Relaxed structures: Cc Ga2Se3(010) on I-42d CuGaSe2(110)

1 cell of Ga2Se3(010) on 1 of CuGaSe2(110), with [100] along [1-11]; the film is strained by +2.0% and +1.6% in the plane and −0.7% along its normal. The learned potential PET-MAD placed the film on the substrate, for up to three pairs of terminations. DFT then relaxed up to 6 Å on each side of the interface, with the rest of the substrate held and the rest of the film rigid, and the same atoms of each slab alone.

The interface (12 Cu, 28 Ga and 48 Se atoms), relaxed in r2SCAN+rVV10:
88
Lattice="6.7912 0 0 -2.1829 6.4309 0 0 0 60.48" pbc="T T F"
Se 3.39 2.473 7.54
Se -1.146 5.7 7.882
Ga 3.076 0.388 8.46
Cu 5.298 3.41 8.485
Cu 2.5 3.028 9.682
Ga 6.724 0.004 9.879
Se 0.098 2.423 9.894
Se 2.306 5.522 9.89
Se 3.437 2.401 11.826
Ga -1.067 3.226 11.85
Cu 1.205 6.423 11.835
Se -1.071 5.647 11.87
Cu 0 0 13.829
Se 0.021 2.399 13.844
Ga 2.304 3.215 13.829
Se 2.343 5.639 13.813
Ga 3.396 0 15.806
Se 3.435 2.424 15.822
Cu -1.091 3.215 15.806
Se -1.07 5.615 15.791
Ga 0 0 17.784
Se 0.039 2.424 17.769
Cu 2.304 3.215 17.784
Se 2.326 5.615 17.799
Se 3.417 2.399 19.747
Cu 3.396 0 19.762
Ga -1.091 3.215 19.762
Se -1.052 5.639 19.777
Cu 0 0 21.74
Ga 2.304 3.215 21.74
Se 2.343 5.639 21.725
Se 0.021 2.399 21.755
Ga 3.396 0 23.718
Se 3.435 2.424 23.733
Cu -1.091 3.215 23.718
Se -1.07 5.615 23.703
Se 0.033 2.421 25.677
Cu 2.295 3.211 25.688
Se 2.327 5.609 25.708
Ga -2.18 6.428 25.696
Se 3.421 2.389 27.639
Ga -1.069 3.196 27.69
Se -1.06 5.631 27.692
Cu 1.202 6.419 27.663
Ga 2.226 3.206 29.568
Se 2.378 5.641 29.606
Cu 0.052 0.06 29.674
Se -0.028 2.449 29.723
Se 3.534 2.384 31.508
Ga 1.15 6.365 31.549
Se -1.065 5.462 31.572
Se 0.023 2.429 33.399
Ga 2.401 3.159 33.519
Ga -2.14 6.398 33.472
Se 2.311 5.629 33.606
Se 3.4 2.262 35.446
Ga 5.566 3.14 35.398
Se -0.954 5.603 35.469
Se 0.141 2.386 37.298
Se 2.302 5.479 37.324
Ga 4.475 6.355 37.374
Se 3.414 2.414 39.18
Ga 1.289 6.372 39.242
Ga -1.014 3.158 39.318
Se -1.075 5.63 39.382
Se -0.002 2.266 41.236
Ga 2.172 3.139 41.186
Se 2.444 5.602 41.263
Se 3.537 2.386 43.09
Se -1.093 5.479 43.116
Ga 1.079 6.355 43.166
Se 0.018 2.414 44.972
Ga -2.106 6.372 45.035
Ga 2.382 3.158 45.11
Se 2.321 5.63 45.175
Se 3.394 2.266 47.029
Ga 5.568 3.139 46.978
Se -0.951 5.602 47.055
Se 0.145 2.381 48.872
Se 2.289 5.52 48.889
Ga 4.48 6.339 48.977
Se 3.455 2.397 50.726
Ga -1.019 3.19 50.874
Ga 1.352 6.342 50.888
Se -1.054 5.638 50.974
Ga 2.009 3.471 52.317
Se 0.065 2.286 52.773
Se 2.365 5.666 52.935

The strained slab of Cc Ga2Se3(010) alone (16 Ga and 24 Se atoms), relaxed in r2SCAN+rVV10:
40
Lattice="6.7912 0 0 -2.1829 6.4309 0 0 0 34.56" pbc="T T F"
Se 3.448 2.461 6.522
Se -1.039 5.508 6.674
Ga 3.084 0.265 7.135
Se 0.029 2.437 8.482
Ga 2.439 3.141 8.571
Ga -2.122 6.419 8.572
Se 2.351 5.622 8.726
Ga 5.563 3.136 10.48
Se 3.374 2.315 10.57
Se -0.961 5.607 10.578
Se 0.13 2.395 12.401
Se 2.291 5.487 12.427
Ga 4.463 6.364 12.476
Se 3.403 2.422 14.283
Ga 1.278 6.381 14.345
Ga -1.025 3.167 14.42
Se -1.086 5.639 14.485
Se -0.013 2.275 16.339
Ga 2.161 3.148 16.288
Se 2.433 5.611 16.366
Se 3.526 2.395 18.193
Se -1.105 5.487 18.219
Ga 1.068 6.364 18.269
Se 0.007 2.422 20.075
Ga -2.117 6.381 20.137
Ga 2.371 3.167 20.213
Se 2.309 5.639 20.277
Se 3.383 2.275 22.131
Ga 5.557 3.148 22.081
Se -0.962 5.611 22.158
Se 0.134 2.39 23.975
Se 2.278 5.529 23.991
Ga 4.469 6.348 24.08
Se 3.444 2.406 25.828
Ga -1.03 3.199 25.977
Ga 1.341 6.351 25.991
Se -1.065 5.647 26.077
Ga 1.998 3.48 27.42
Se 0.054 2.295 27.875
Se 2.354 5.675 28.038
